Relaxed structures: amorphous SiO2/HfO2 with an oxide layer of 75% Cs and 25% Pa

Each slab has the added oxide between SiO2 below and HfO2 above. Learned potentials melted, quenched and relaxed it. DFT then relaxed only its middle, for up to 12 steps.

A slab (Cs6Hf24O104Pa2Si24), relaxed in r2SCAN:
160
Lattice="10.5 0 0 0 10.5 0 0 0 30" pbc="T T F"
O 3.696 0.195 5.091
O 1.957 2.213 5.129
O 0.95 10.071 5.178
O 6.264 9.827 5.291
O 7.103 7.134 5.465
O 8.821 9.131 5.474
Si 2.177 0.62 5.551
O 6.562 4.452 5.559
O 1.336 4.87 5.645
O 9.173 5.46 5.555
O 0.394 7.495 5.806
Si 5.102 0.3 5.948
O 3.919 3.954 5.904
Si 7.304 8.705 5.919
Si 2.313 3.588 5.995
Si 7.601 5.665 6.002
Si 10.387 9.056 5.962
O 5.554 1.892 6.067
Si 0.138 5.901 6.156
Si 5.445 3.518 6.362
O 2.238 0.575 7.16
O 4.855 10.169 7.432
O 2.057 3.175 7.543
O 6.982 8.707 7.533
O 10.259 9.547 7.505
O 7.612 5.646 7.624
O 0.058 5.784 7.77
O 5.776 3.847 7.952
Si 1.889 1.726 8.227
O 4.657 7.613 8.337
Si 5.565 8.991 8.298
O 0.335 1.472 8.624
Si 6.919 4.729 8.756
O 2.231 6.925 8.804
Si 10.296 10.442 8.833
Si 0.951 5.946 9.104
O 2.967 1.578 9.4
O 8.821 0.168 9.515
O 7.96 3.741 9.473
O 1.509 4.484 9.601
Si 3.675 6.97 9.55
O 5.747 9.567 9.789
O 6.433 5.808 9.861
O 0.775 9.751 9.943
O 3.746 5.48 10.323
O 0.172 6.523 10.384
Si 2.465 4.611 10.908
O 3.835 7.893 10.877
Si 3.248 1.619 10.97
Si 8.59 0.613 11.056
Si 8.288 3.621 11.054
O 4.782 1.112 11.248
Si 5.7 10.252 11.239
Si 7.089 6.024 11.343
O 8.148 2.097 11.428
O 9.77 4.123 11.381
O 3.084 3.175 11.469
O 8.593 6.522 11.464
Si 0.92 10.061 11.554
O 7.276 10.357 11.647
O 2.129 0.717 11.727
Si 10.22 5.681 11.754
O 9.966 0.369 11.876
O 7.168 4.461 11.928
O 1.502 5.212 12.077
O 6.065 6.953 12.14
Si 4.638 7.785 12.315
O 5.126 9.359 12.46
O 1.039 8.928 12.609
O 9.905 5.753 13.395
Cs 8.74 8.671 13.544
O 3.995 7.271 13.636
Cs 0.968 2.566 13.867
Cs 4.872 4.459 14.051
Cs 1.62 7.278 14.779
Hf 9 4.969 15.025
O 8.351 3.112 15.208
O 8.057 6.749 15.527
Cs 5.152 9.953 15.468
O 0.225 4.816 15.887
O 3.52 2.059 16.028
O 6.014 2.348 16.848
O 9.082 0.864 17.036
Si 4.441 2.778 17.108
O 4.424 4.402 17.134
O 8.329 4.768 17.114
O 5.456 6.879 17.124
Hf 7.955 2.652 17.189
Cs 1.717 0.475 17.47
Pa 7.454 6.707 17.519
O 2.065 5.811 17.722
Hf 0.225 5.073 17.856
Hf 3.924 6.006 18.247
O 9.957 3.261 18.457
O 9.638 6.641 18.498
O 7.504 8.794 18.502
O 3.83 2.363 18.662
Hf 8.848 10.398 18.729
O 7.393 1.293 18.86
O 3.548 7.956 18.936
O 6.947 3.814 19.093
O 6.691 6.521 19.593
O 10.22 8.964 19.582
O 10.183 1.063 19.919
O 4.168 4.905 19.984
O 0.71 5.04 19.975
Hf 3.454 3.136 20.396
Hf 10.157 3.222 20.421
O 5.355 10.059 20.413
Hf 10.261 6.799 20.474
Hf 6.833 8.464 20.471
O 2.238 10.391 20.488
Hf 3.509 8.835 20.604
Hf 6.683 1.108 20.664
Pa 6.831 4.696 20.781
O 8.88 4.993 20.814
O 8.021 10.13 20.783
Hf 0.416 10.088 21.032
O 1.571 2.734 21.145
O 8.292 2.538 21.244
O 5.228 2.594 21.214
O 1.466 7.904 21.224
O 8.547 7.602 21.27
O 5.098 7.7 21.301
O 3.317 1.003 22.86
O 6.822 1.003 22.86
O 10.32 1.003 22.861
O 3.324 6.254 22.86
O 6.826 6.253 22.857
O 10.322 6.252 22.859
O 3.325 3.53 23.06
O 6.827 3.532 23.057
O 10.325 3.531 23.058
O 3.324 8.782 23.055
O 6.823 8.781 23.052
O 10.325 8.78 23.055
Hf 1.574 2.419 23.346
Hf 5.077 2.421 23.345
Hf 8.575 2.418 23.346
Hf 1.575 7.67 23.342
Hf 5.074 7.669 23.34
Hf 8.574 7.669 23.339
Hf 3.326 5.005 24.447
Hf 6.827 5.008 24.445
Hf 10.325 5.005 24.446
Hf 3.323 10.256 24.445
Hf 6.823 10.253 24.444
Hf 10.322 10.255 24.445
O 1.571 1.05 24.819
O 5.071 1.052 24.817
O 8.572 1.052 24.821
O 1.575 6.3 24.815
O 5.077 6.301 24.814
O 8.574 6.304 24.817
O 1.574 3.859 24.874
O 5.078 3.861 24.871
O 8.575 3.862 24.871
O 1.573 9.11 24.867
O 5.074 9.109 24.868
O 8.571 9.11 24.864

A slab (Cs6Hf24O104Pa2Si24), relaxed in r2SCAN:
160
Lattice="10.5 0 0 0 10.5 0 0 0 30" pbc="T T F"
O 8.274 3.358 5.111
O 6.327 1.685 5.193
O 5.627 4.313 5.427
O 10.084 5.055 5.521
O 4.597 10.316 5.553
O 1.891 0.118 5.652
Si 6.782 3.162 5.683
O 0.167 2.249 5.826
Si 9.652 3.538 5.967
O 1.067 7.062 5.973
O 9.02 7.674 5.993
O 9.786 10.264 5.952
Si 5.993 0.391 6.12
O 7.184 9.766 6.055
O 3.271 8.268 6.192
O 3.303 5.57 6.268
Si 10.114 6.482 6.331
Si 3.222 9.884 6.273
Si 0.534 0.724 6.355
Si 8.67 9.215 6.483
Si 4.653 4.762 6.692
Si 2.508 6.942 6.685
O 6.888 3.154 7.311
O 4.352 3.371 7.529
O 5.704 0.952 7.644
O 9.363 3.619 7.551
O 5.41 5.811 7.658
O 3.261 10.345 7.825
O 9.987 6.098 7.923
O 0.81 0.624 7.984
Si 5.638 2.513 8.117
O 8.748 9.251 8.105
O 2.224 7.022 8.277
Si 9.175 4.836 8.589
O 6.569 7.898 8.603
Si 2.168 0.381 8.874
O 7.698 5.417 8.853
Si 6.348 6.304 8.858
Si 7.638 8.959 9.264
O 2.632 1.85 9.488
O 5.748 2.213 9.717
Si 1.899 6.882 9.847
O 7.127 10.407 9.818
O 9.727 4.391 10.033
O 1.746 5.265 10.01
O 4.526 10.235 9.975
O 2.13 9.813 10.094
Si 5.783 0.662 10.32
O 5.655 5.997 10.265
O 3.16 7.57 10.556
O 8.268 8.258 10.576
O 0.613 7.406 10.736
Si 2.661 2.594 10.924
Si 0.601 4.524 10.875
Si 3.659 9.117 10.857
O 1.113 3.036 11.206
O 3.701 3.81 11.166
O 5.165 8.365 11.426
Si 5.454 6.813 11.645
Cs 10.353 0.202 11.789
O 5.634 0.829 11.958
O 2.98 1.608 12.147
Si 8.007 8.053 12.175
O 0.329 5.298 12.265
Si 0.398 6.972 12.336
O 6.898 6.878 12.436
O 3.441 9.739 12.399
O 4.497 5.882 12.569
Si 4.157 0.663 12.707
Si 4.226 4.266 12.66
O 9.356 7.347 12.723
O 7.811 9.398 13.006
O 5.509 3.448 13.22
Cs 8.144 4.403 13.536
O 1.339 7.487 13.463
O 3.168 3.91 13.856
O 8.551 1.544 13.969
O 4.494 0.988 14.247
Pa 7.101 0.456 14.553
Cs 3.827 8.04 14.655
Hf 4.545 2.955 15.08
O 6.285 9.549 15.489
Cs 1.337 5.173 15.619
Cs 8.9 7.979 15.641
O 5.113 4.815 15.696
O 6.301 2.273 16.051
O 3.445 2.457 16.729
O 8.214 0.689 16.885
Cs 0.681 1.042 16.883
O 0.462 7.235 17.264
Hf 5.242 5.677 17.362
O 3.778 6.979 17.369
O 6.91 6.683 17.458
Pa 7.147 1.924 17.988
O 8.592 3.391 18.581
O 2.167 4.035 18.639
O 5.401 3.965 18.571
Hf 3.628 2.672 18.662
O 1.941 9.068 18.846
O 5.514 8.942 18.892
O 5.224 1.319 19.116
Hf 0.399 7.522 19.064
Hf 3.627 7.897 19.101
O 8.925 8.405 19.052
Hf 7.069 7.53 19.239
O 5.115 6.482 19.649
O 2.641 1.307 19.665
O 7.499 0.602 19.818
O 10.365 5.707 19.792
O 10.472 0.593 19.888
O 2.256 6.671 19.929
O 7.497 5.849 20.232
Hf 8.948 4.338 20.286
Hf 1.722 4.768 20.363
Hf 9.021 9.936 20.442
Hf 1.742 10.3 20.434
Hf 5.599 10.266 20.362
Hf 5.634 4.723 20.501
O 3.748 3.844 20.821
O 3.748 9.214 20.848
O 7.135 3.436 20.954
O 0.196 3.505 20.976
O 0.23 8.769 20.976
O 7.108 8.839 20.96
O 1.946 4.811 22.573
O 5.447 4.816 22.574
O 8.938 4.816 22.575
O 1.946 10.06 22.568
O 5.447 10.064 22.57
O 8.937 10.065 22.569
O 1.949 2.285 22.764
O 5.451 2.287 22.769
O 8.948 2.289 22.767
O 1.948 7.534 22.766
O 5.448 7.537 22.77
O 8.947 7.537 22.767
Hf 0.199 3.4 23.055
Hf 3.699 3.401 23.055
Hf 7.198 3.405 23.058
Hf 0.199 8.649 23.051
Hf 3.7 8.649 23.052
Hf 7.198 8.654 23.055
Hf 1.949 0.813 24.151
Hf 5.449 0.814 24.155
Hf 8.947 0.815 24.154
Hf 1.949 6.064 24.156
Hf 5.449 6.065 24.159
Hf 8.947 6.066 24.159
O 0.197 4.77 24.526
O 3.699 4.769 24.529
O 7.196 4.772 24.537
O 0.196 10.019 24.521
O 3.698 10.019 24.524
O 7.197 10.021 24.531
O 0.2 1.96 24.58
O 3.698 1.96 24.581
O 7.2 1.962 24.582
O 0.199 7.212 24.581
O 3.698 7.212 24.583
O 7.2 7.213 24.584

A slab (Cs6Hf24O104Pa2Si24), relaxed in r2SCAN:
160
Lattice="10.5 0 0 0 10.5 0 0 0 31" pbc="T T F"
O 10.432 10.447 5.384
O 2.629 0.649 5.485
O 0.204 5.222 5.482
O 7.85 9.579 5.507
O 2.8 4.302 5.601
O 0.784 2.546 5.662
O 5.471 4.987 5.713
O 8.093 5.905 5.673
O 9.876 7.841 5.835
O 6.049 7.687 5.866
O 5.212 10.276 5.881
Si 1.084 0.961 5.965
Si 1.238 4.073 6.063
Si 9.383 9.387 6.077
O 4.524 2.376 6.197
Si 6.55 6.152 6.18
Si 9.622 6.257 6.182
Si 4.257 4.004 6.296
Si 6.425 9.243 6.265
Si 4.026 0.804 6.353
O 1.032 0.646 7.553
O 1.184 4.244 7.675
O 9.28 9.691 7.682
O 6.723 6.075 7.774
O 9.85 6.064 7.801
O 3.598 0.367 7.886
O 4.113 4.438 7.854
O 6.734 9.429 7.867
Si 8.024 10.09 8.63
Si 2.177 0.593 8.675
O 7.815 1.216 8.721
Si 0.467 5.274 8.695
O 5.628 2.714 9
Si 4.665 3.986 9.286
Si 6.204 6.399 9.267
O 2.605 1.97 9.496
O 1.624 6.097 9.478
O 5.013 7.442 9.562
Si 6.9 2.095 9.756
O 10.273 4.338 9.848
O 5.729 5 9.919
O 8.419 9.613 10.139
O 1.664 10.427 10.082
O 7.536 6.682 10.171
O 3.417 4.141 10.314
O 7.818 3.222 10.505
Si 2.548 5.468 10.706
Si 2.073 1.35 10.92
O 6.199 1.28 10.966
O 6.091 9.03 11.105
Si 4.688 7.927 11.194
O 0.749 2.208 11.28
Si 0.292 3.749 11.27
O 3.394 6.577 11.396
Si 7.58 9.284 11.502
O 1.443 4.8 11.774
Si 7.242 6.658 11.767
O 3.72 8.989 11.819
Cs 1.046 8.499 11.944
Si 8.013 3.693 12.042
O 2.942 1.192 12.237
O 5.7 6.882 12.16
O 8.176 7.921 12.291
O 9.599 3.746 12.368
O 7.597 5.215 12.436
Si 6.538 1.175 12.54
O 7.677 10.498 12.619
O 7.196 2.634 12.984
O 5.263 0.875 13.467
Cs 4.376 4.749 13.677
Si 3.603 1.042 13.755
Cs 10.402 6.069 14.332
O 3.06 10.186 14.514
O 3.382 2.314 14.645
Cs 5.916 8.675 14.56
O 0.631 9.015 14.889
Si 2.109 9.279 15.506
O 8.997 0.818 15.76
O 2.95 7.909 15.825
O 5.192 5.99 16.23
O 8.648 7.91 16.22
Pa 9.73 9.804 16.623
Cs 6.547 2.364 16.748
Cs 1.592 2.544 16.948
O 1.702 9.984 16.924
O 0.294 5.606 17.248
Pa 4.249 7.116 17.413
O 5.55 8.839 17.523
Hf 9.102 6.691 17.675
O 7.655 5.352 17.847
O 0.107 8.177 18.057
O 3.132 5.146 18.418
O 8.033 10.227 18.39
O 10.455 0.469 18.578
Hf 1.315 6.076 18.839
O 2.668 7.81 18.974
O 2.708 0.561 19.069
Hf 1.37 9.576 19.091
O 7.986 7.589 19.238
Hf 6.6 9.134 19.191
O 5.343 7.196 19.521
Hf 6.897 5.743 19.646
O 9.975 6.186 19.797
O 1.194 4.318 19.879
Hf 9.118 0.481 20.131
O 4.746 2.309 20.051
O 5.333 4.619 20.137
Hf 3.319 4.157 20.254
O 4.988 9.69 20.334
O 7.308 1.365 20.352
O 7.939 4.125 20.387
O 10.337 9.244 20.54
Hf 3.653 0.734 20.685
O 9.837 2.209 20.873
Hf 3.982 7.915 20.907
Hf 6.403 2.942 20.984
Hf 9.98 4.178 21.034
O 2.876 6.042 21.046
O 2.539 2.442 21.144
Hf 9.187 7.596 21.139
O 2.51 9.394 21.112
O 7.838 9.352 21.171
O 7.335 6.518 21.455
O 9.633 5.917 22.282
O 5.522 8.04 22.47
O 0.775 4.062 22.714
O 5.96 4.013 22.758
O 0.731 7.77 22.829
O 0.779 0.598 22.895
O 5.985 0.751 22.91
O 3.251 4.255 22.912
O 3.173 7.717 22.852
O 3.19 0.599 22.998
Hf 2.35 2.463 23.139
Hf 7.177 9.412 23.145
O 8.445 3.955 23.201
Hf 2.144 5.917 23.158
Hf 2.062 9.413 23.222
Hf 7.386 5.782 23.329
O 8.421 7.807 23.372
O 8.496 0.323 23.797
Hf 7.298 2.26 24.287
Hf 4.66 7.69 24.267
Hf 10.024 4.141 24.385
Hf 4.78 4.391 24.421
Hf 10.082 7.482 24.423
Hf 4.712 0.504 24.519
Hf 10.257 0.804 24.518
O 3.937 2.468 24.59
O 1.021 2.467 24.665
O 0.83 5.893 24.727
O 6.009 6.22 24.703
O 5.955 9.227 24.715
O 8.89 5.833 24.846
O 3.517 6.008 24.756
O 3.406 9.35 24.828
O 0.429 9.378 24.871
O 9.108 2.413 25.227
O 6.468 3.746 25.207
O 6.238 1.194 25.527

A slab (Cs6Hf24O104Pa2Si24), relaxed in r2SCAN:
160
Lattice="10.5 0 0 0 10.5 0 0 0 30" pbc="T T F"
O 8.019 7.15 5.03
O 6.321 9.27 5.135
O 5.318 6.712 5.282
O 4.869 4.063 5.423
O 8.17 0.663 5.485
Si 6.573 7.713 5.608
O 5.598 1.404 5.657
O 0.346 6.641 5.677
O 3.066 2.214 5.835
Si 6.651 0.181 5.922
O 2.818 5.676 5.928
Si 4.449 5.534 6.022
O 0.367 1.914 6.073
Si 9.285 6.987 6.068
Si 4.62 2.615 6.155
O 8.524 3.012 6.254
Si 9.27 1.555 6.35
O 1.88 10.378 6.4
Si 1.857 1.486 6.632
Si 1.638 6.504 6.679
O 9.398 8.479 6.721
O 8.886 5.684 6.951
O 2.342 7.92 6.999
O 6.735 7.722 7.228
Si 8.494 4.187 7.367
O 6.513 10.289 7.52
O 4.791 5.529 7.618
Si 1.972 9.331 7.634
O 9.37 0.597 7.673
O 4.869 2.918 7.756
Si 9.541 9.507 7.977
O 7.057 4.287 8.067
O 1.124 5.967 8.145
O 2.27 1.735 8.22
Si 6.81 8.898 8.338
O 9.59 3.572 8.395
Si 5.484 4.293 8.412
O 0.569 9.319 8.47
O 3.149 9.835 8.626
O 8.327 8.991 8.987
Si 3.102 0.845 9.288
O 5.618 8.727 9.418
O 7.869 1.654 9.519
Si 1.976 6.443 9.525
O 3.553 6.938 9.498
O 4.508 1.417 9.839
Si 9.07 2.563 9.865
O 4.925 4.109 9.902
O 1.207 7.73 10.185
Si 4.486 7.992 10.363
O 2.214 0.782 10.578
O 1.833 5.285 10.642
Cs 9.02 6.437 10.592
O 10.267 1.642 10.696
Si 4.755 2.733 10.788
O 8.608 3.615 11.114
O 3.37 8.854 11.218
Si 0.972 0.922 11.537
O 5.533 7.463 11.489
Si 1.8 8.466 11.537
O 6.153 2.547 11.564
O 6.588 5.168 11.602
O 3.547 2.883 11.821
Cs 7.35 10.413 11.768
O 0.848 9.752 11.931
Si 7.217 3.713 12.021
Si 2.369 5.607 12.177
O 3.962 5.624 12.192
Si 5.5 6.104 12.412
O 1.805 7.144 12.553
O 1.415 1.786 12.836
O 1.849 4.402 13.1
Si 2.637 2.895 13.2
O 7.34 3.618 13.593
O 5.894 6.181 13.918
O 3.4 2.729 14.55
Cs 10.002 3.409 14.743
Hf 6.332 4.569 15.256
Cs 1.599 6.409 15.794
O 7.871 5.27 16.036
O 4.644 5.081 16.288
O 6.146 2.881 16.355
Cs 5.722 9.861 16.377
O 9.748 7.395 16.769
O 1.627 3.122 16.912
O 9.15 2.374 17.11
O 3.832 7.731 17.136
Pa 3.713 3.243 17.187
Hf 8.598 6.27 17.715
O 6.773 7.482 17.946
O 4.209 1.479 18.047
Hf 7.433 2.705 17.977
O 2.706 5.22 18.315
Pa 4.593 6.449 18.317
Hf 0.197 2.892 18.352
O 7.532 4.577 18.649
O 10.173 4.949 18.564
O 6.842 0.943 18.663
Cs 0.737 8.932 18.669
O 4.952 4.166 18.78
O 1.099 1.169 18.961
O 5.034 9.293 19.39
O 8.605 9.678 19.477
O 8.934 2.667 19.742
O 8.47 6.785 19.812
Hf 7.174 8.323 19.764
Hf 5.095 0.811 19.904
O 2.764 7.272 20.013
O 1.324 3.368 20.062
Hf 1.684 5.353 20.166
O 5.514 7.092 20.34
Hf 8.592 4.755 20.424
Hf 8.356 0.804 20.545
O 3.715 2.214 20.579
O 6.361 2.238 20.672
Hf 1.699 1.508 20.782
Hf 5.068 3.777 20.816
Hf 4.088 8.395 20.929
O 3.241 10.302 21.099
O 10.298 0.601 21.244
O 3.346 4.953 21.19
O 10.389 5.304 21.206
O 6.684 10.186 21.166
O 6.76 4.885 21.253
O 1.506 3.689 22.856
O 5.002 3.69 22.859
O 8.511 3.692 22.858
O 1.502 8.94 22.851
O 5.011 8.941 22.852
O 8.506 8.942 22.851
O 1.51 0.968 23.039
O 5.005 0.969 23.044
O 8.508 0.968 23.045
O 1.507 6.214 23.049
O 5.006 6.216 23.047
O 8.505 6.217 23.047
Hf 3.256 5.097 23.341
Hf 6.755 5.101 23.338
Hf 10.256 5.098 23.341
Hf 10.258 10.349 23.331
Hf 3.256 10.351 23.33
Hf 6.756 10.351 23.333
Hf 1.509 2.433 24.437
Hf 5.005 2.433 24.439
Hf 8.509 2.433 24.438
Hf 1.506 7.684 24.436
Hf 5.007 7.685 24.435
Hf 8.506 7.688 24.436
O 3.252 3.724 24.815
O 6.757 3.727 24.809
O 10.261 3.726 24.815
O 3.254 8.974 24.798
O 6.758 8.98 24.807
O 10.255 8.978 24.806
O 3.256 1.28 24.864
O 6.756 1.287 24.86
O 10.26 1.284 24.858
O 3.259 6.534 24.867
O 6.755 6.537 24.864
O 10.255 6.536 24.864

A slab (Cs6Hf24O104Pa2Si24), relaxed in r2SCAN:
160
Lattice="10.5 0 0 0 10.5 0 0 0 30" pbc="T T F"
O 8.543 4.627 5.142
O 1.223 1.496 5.173
O 0.797 4.043 5.166
O 10.306 6.548 5.164
O 5.775 4.204 5.403
O 3.434 2.932 5.457
O 0.224 9.252 5.502
Si 10.056 5 5.646
Si 1.808 2.898 5.782
Si 1.114 0.074 5.954
Si 7.151 4.893 5.966
O 6.842 6.506 5.998
O 2.092 7.518 5.994
Si 0.482 7.724 6.046
O 2.669 10.062 6.008
O 4.549 8.046 6.304
Si 4.738 3.371 6.36
Si 3.081 8.616 6.642
Si 5.918 7.465 6.935
O 5.706 2.26 7.13
O 0.391 0.531 7.323
O 10.038 4.964 7.278
O 1.788 3.089 7.42
O 7.397 4.171 7.413
O 6.677 8.809 7.417
O 8.363 1.619 7.508
O 4.088 4.281 7.556
O 0.072 7.45 7.622
Si 7.131 2.637 7.897
Si 9.507 0.617 8.13
O 5.611 6.534 8.227
O 2.691 8.867 8.207
O 8.942 9.605 8.235
Si 2.647 4.184 8.292
O 1.87 5.605 8.281
Si 0.286 5.98 8.302
Si 7.537 9.067 8.763
O 4.493 0.271 9.054
O 6.628 2.21 9.391
Si 3.211 9.846 9.421
O 7.648 7.646 9.528
Si 6.602 6.403 9.555
O 9.956 1.023 9.661
O 2.186 3.655 9.804
O 7.552 5.107 9.817
O 10.421 6.227 9.827
O 6.9 10.148 9.761
O 1.988 0.303 9.871
Si 5.786 0.861 9.961
O 9.754 3.724 10.448
Si 0.677 0.724 10.688
O 3.502 8.84 10.665
Si 0.885 3.601 10.816
O 5.635 6.48 10.826
Si 8.465 4.582 11.055
Si 0.122 6.196 11.428
O 5.373 1.048 11.45
O 0.989 2.13 11.504
O 1.066 4.892 11.816
O 0.298 10.135 11.818
O 9.118 5.836 11.918
O 0.704 7.542 12.014
O 7.528 3.856 12.147
Si 3.548 8.361 12.191
Si 5.206 6.729 12.343
O 3.545 6.695 12.361
O 5.147 8.367 12.711
Si 0.761 8.947 12.873
Cs 7.656 0.141 12.962
O 2.428 9.118 13.075
O 6.059 5.833 13.342
Cs 3.78 1.744 13.487
Si 6.923 4.406 13.595
O 10.432 8.939 14.189
O 5.947 3.339 14.256
O 8.057 4.685 14.688
Cs 0.475 4.379 15.017
O 8.179 1.633 15.448
Cs 8.481 7.262 16.007
Cs 0.163 0.577 16.155
Cs 4.282 6.786 16.19
Pa 7.18 3.029 16.282
O 5.257 1.656 16.432
O 6.182 8.826 17.051
O 9.29 3.9 17.157
O 6.071 4.443 17.251
O 2.372 3.136 17.433
O 2.666 10.357 17.356
Hf 3.704 1.575 17.506
O 7.56 2.896 18.923
O 4.107 8.229 18.925
Pa 6.117 9.347 18.888
O 7.995 0.196 19.049
O 4.4 2.913 19.038
Hf 9.333 4.23 19.042
O 0.779 5.178 19.044
O 8.076 8.123 18.995
O 0.731 8.176 18.972
O 0.652 0.23 19.133
O 4.33 0.375 19.106
O 4.2 5.488 19.053
O 7.744 5.488 19.116
Hf 2.609 4.2 19.159
Hf 2.452 9.456 19.216
Hf 6.017 4.252 19.341
Hf 9.594 9.345 19.585
O 9.704 2.646 20.296
Hf 7.777 1.575 20.525
O 2.361 2.682 20.46
Hf 0.796 6.706 20.573
Hf 7.829 6.812 20.628
Hf 4.209 6.879 20.57
O 6.041 7.938 20.613
Hf 0.782 1.453 20.685
Hf 4.401 1.611 20.685
O 2.466 7.933 20.795
O 6.07 2.769 20.907
O 2.543 0.159 21.012
O 6.076 0.237 20.99
O 2.522 5.41 21.036
O 9.523 5.434 21.02
O 6.008 5.47 21.046
O 9.608 7.959 21.012
O 9.508 0.205 21.139
O 0.774 1.331 22.723
O 4.281 1.327 22.718
O 7.786 1.328 22.718
O 0.784 6.583 22.732
O 4.29 6.582 22.723
O 7.785 6.581 22.727
O 0.781 4.057 22.921
O 4.285 4.054 22.909
O 7.784 4.053 22.918
O 0.779 9.303 22.924
O 4.28 9.302 22.917
O 7.784 9.3 22.919
Hf 2.535 5.173 23.207
Hf 6.035 5.171 23.206
Hf 9.532 5.172 23.213
Hf 2.53 10.42 23.206
Hf 6.033 10.416 23.2
Hf 9.53 10.42 23.207
Hf 0.78 2.584 24.307
Hf 4.282 2.585 24.299
Hf 7.781 2.58 24.304
Hf 0.781 7.836 24.317
Hf 4.283 7.833 24.31
Hf 7.782 7.833 24.314
O 2.53 1.292 24.674
O 6.033 1.288 24.669
O 9.528 1.289 24.68
O 2.535 3.733 24.729
O 6.029 3.73 24.73
O 9.53 3.731 24.737
O 2.54 6.541 24.682
O 6.033 6.538 24.683
O 9.531 6.54 24.689
O 2.531 8.984 24.737
O 6.032 8.982 24.733
O 9.53 8.984 24.741

A slab (Cs6Hf24O104Pa2Si24), relaxed in r2SCAN:
160
Lattice="10.5 0 0 0 10.5 0 0 0 30" pbc="T T F"
O 5.078 5.465 5.122
O 4.267 8.167 5.068
O 4.216 2.88 5.197
O 3.462 0.288 5.311
O 9.48 2.924 5.508
O 1.594 2.156 5.59
O 6.843 3.628 5.561
Si 5.203 6.975 5.747
O 1.657 8.867 5.707
Si 5.261 3.991 5.822
O 6.788 7.422 5.85
Si 3.259 9.254 5.818
O 10.28 0.239 5.944
Si 3.172 1.799 5.867
O 8.656 5.58 6.031
Si 0.085 1.847 6.14
Si 8.335 3.964 6.135
O 9.494 8.159 6.079
Si 0.212 9.227 6.431
Si 8.275 7.118 6.511
O 4.516 6.729 7.187
O 4.916 3.97 7.434
O 3.715 9.208 7.389
O 3.427 1.845 7.478
O 0.013 2.103 7.741
O 8.313 3.641 7.716
O 0.502 9.185 8.049
O 8.092 7.309 8.132
Si 3.869 7.798 8.187
O 10.42 6.397 8.304
Si 4.4 2.756 8.407
Si 9.313 2.744 8.609
O 2.362 7.375 8.615
O 5.733 1.923 8.802
Si 0.811 7.713 8.755
O 8.368 1.547 9.181
Si 9.189 6.923 9.31
O 3.503 3.214 9.639
O 4.535 7.915 9.647
O 10.031 3.626 9.697
Si 6.954 1.956 9.88
O 10.307 7.961 10.051
Cs 2.417 0.088 10.518
O 1.54 4.916 10.542
O 7.299 3.393 10.601
O 8.532 6.197 10.571
Si 2.735 3.824 10.942
O 6.558 0.922 11.024
Si 0.37 3.846 11.048
O 6.265 7.097 11.292
Si 4.775 7.699 11.282
O 1.542 2.716 11.393
O 3.925 4.161 11.948
Si 7.617 6.541 11.911
O 4.638 9.196 11.875
Si 7.991 3.673 12.066
O 9.641 3.817 12.119
O 3.816 6.719 12.128
Si 6.901 0.936 12.614
O 7.453 5.088 12.631
O 8.252 7.613 12.928
O 7.955 10.247 12.865
O 7.569 2.4 12.988
Si 3.442 5.341 13.054
O 1.887 5.183 13.175
O 5.535 0.685 13.421
Cs 1.004 7.934 13.407
Si 4.79 9.67 13.504
Si 7.675 8.914 13.807
O 6.066 8.708 13.937
O 3.403 9.729 14.19
O 4.351 5.148 14.383
Cs 0.338 3.686 15.129
O 8.453 9.125 15.158
O 10.474 6.76 15.637
Si 3.969 5.528 15.997
O 2.372 5.47 16.096
O 4.686 6.939 16.236
Cs 7.58 6.117 16.35
Cs 6.353 2.413 16.359
Cs 1.259 10.473 16.49
O 6.195 8.996 17.013
O 4.55 4.484 17.11
Hf 8.062 9.565 17.172
Pa 0.938 6.614 17.338
O 8.741 0.923 17.376
O 2.58 8.16 17.452
O 10.06 4.838 17.722
O 9.533 8.391 17.742
Hf 4.564 8.124 17.879
O 2.468 5.91 19.036
O 5.18 6.579 19.006
O 5.313 2.823 19.13
O 2.393 10.397 19.144
O 7.959 3.135 19.218
Hf 4.135 4.722 19.183
O 5.024 9.888 19.173
O 2.753 3.063 19.278
O 7.776 9.814 19.263
Hf 9.009 1.276 19.402
O 8.04 6.469 19.435
O 0.071 6.683 19.413
Pa 3.944 1.186 19.527
Hf 9.318 4.763 19.589
O 10.46 2.58 19.77
Hf 9.312 8.28 19.842
O 10.272 10.241 19.881
Hf 6.646 3.023 20.804
O 5.45 4.736 20.781
Hf 1.56 6.507 20.843
Hf 6.517 6.505 20.811
Hf 1.501 3.193 20.884
Hf 1.487 9.802 20.894
Hf 6.433 9.822 20.866
O 0.265 4.809 21.016
O 5.4 1.178 21.108
O 5.491 8.162 21.138
O 7.985 1.28 21.191
O 2.725 8.225 21.234
O 2.471 1.257 21.314
O 7.954 4.659 21.325
O 2.808 4.776 21.315
O 0.251 8.196 21.251
O 7.968 8.278 21.352
O 1.564 2.986 22.97
O 6.812 2.987 22.97
O 1.564 6.487 22.967
O 6.815 6.482 22.967
O 1.565 9.988 22.968
O 6.814 9.985 22.968
O 4.092 2.989 23.168
O 9.342 2.981 23.169
O 4.093 6.487 23.166
O 9.343 6.484 23.166
O 4.092 9.987 23.169
O 9.344 9.983 23.168
Hf 2.982 1.238 23.453
Hf 8.231 1.232 23.454
Hf 2.981 4.738 23.453
Hf 8.232 4.733 23.453
Hf 2.982 8.236 23.453
Hf 8.232 8.235 23.453
Hf 0.318 2.981 24.555
Hf 5.567 2.987 24.556
Hf 0.317 6.483 24.554
Hf 5.569 6.485 24.554
Hf 0.32 9.982 24.556
Hf 5.567 9.985 24.555
O 1.615 1.234 24.926
O 6.862 1.234 24.925
O 1.616 4.737 24.927
O 6.866 4.738 24.927
O 1.615 8.234 24.926
O 6.864 8.238 24.924
O 4.422 1.239 24.981
O 9.674 1.232 24.98
O 4.425 4.739 24.98
O 9.675 4.733 24.978
O 4.424 8.235 24.98
O 9.674 8.233 24.98
